Relaxed structures: R-3m Cs2O(0001) on Fm-3m SrF2(111)

1 cell of Cs2O(0001) on 1 of SrF2(111), with [2-1-10] along [10-1]; the film is strained by −1.7% and −1.7% in the plane and +2.3% along its normal. The learned potential PET-MAD placed the film on the substrate, for up to three pairs of terminations. DFT then relaxed up to 6 Å on each side of the interface, with the rest of the substrate held and the rest of the film rigid, and the same atoms of each slab alone.

The interface (6 Cs, 12 F, 3 O and 6 Sr atoms), relaxed in r2SCAN+rVV10:
27
Lattice="4.0827 0 0 -2.0414 3.5358 0 0 0 50.4" pbc="T T F"
F 0.004 0.002 6.719
Sr 2.043 1.178 7.534
F 0.004 2.357 8.373
F 2.043 1.18 10.011
Sr -0.002 2.357 10.851
F 0 0 11.687
F 0 2.357 13.354
Sr 0 0 14.188
F 2.041 1.179 15.021
F 0 0 16.688
Sr 2.041 1.179 17.521
F 0 2.357 18.354
F 2.041 1.179 20.021
Sr 0 2.357 20.849
F 0 0 21.693
F 0.002 2.357 23.329
Sr 0.002 0 24.163
F 2.043 1.178 24.966
Cs 0.01 2.356 27.632
O 2.053 1.178 29.179
Cs -2.03 3.535 30.709
Cs 2.065 1.168 34.173
O -2.018 3.526 35.721
Cs 0.023 2.347 37.267
Cs 0.023 0.005 40.739
O 0.024 2.349 42.248
Cs 2.067 1.171 43.817

The strained slab of R-3m Cs2O(0001) alone (6 Cs and 3 O atoms), relaxed in r2SCAN+rVV10:
9
Lattice="4.0827 0 0 -2.0414 3.5358 0 0 0 30.24" pbc="T T F"
Cs 0.051 2.346 7.042
O 2.091 1.17 8.582
Cs -1.993 3.528 10.12
Cs 2.077 1.161 13.528
O -2.006 3.519 15.075
Cs 0.036 2.34 16.621
Cs -2.006 3.534 20.094
O 0.036 2.342 21.602
Cs 2.079 1.164 23.171
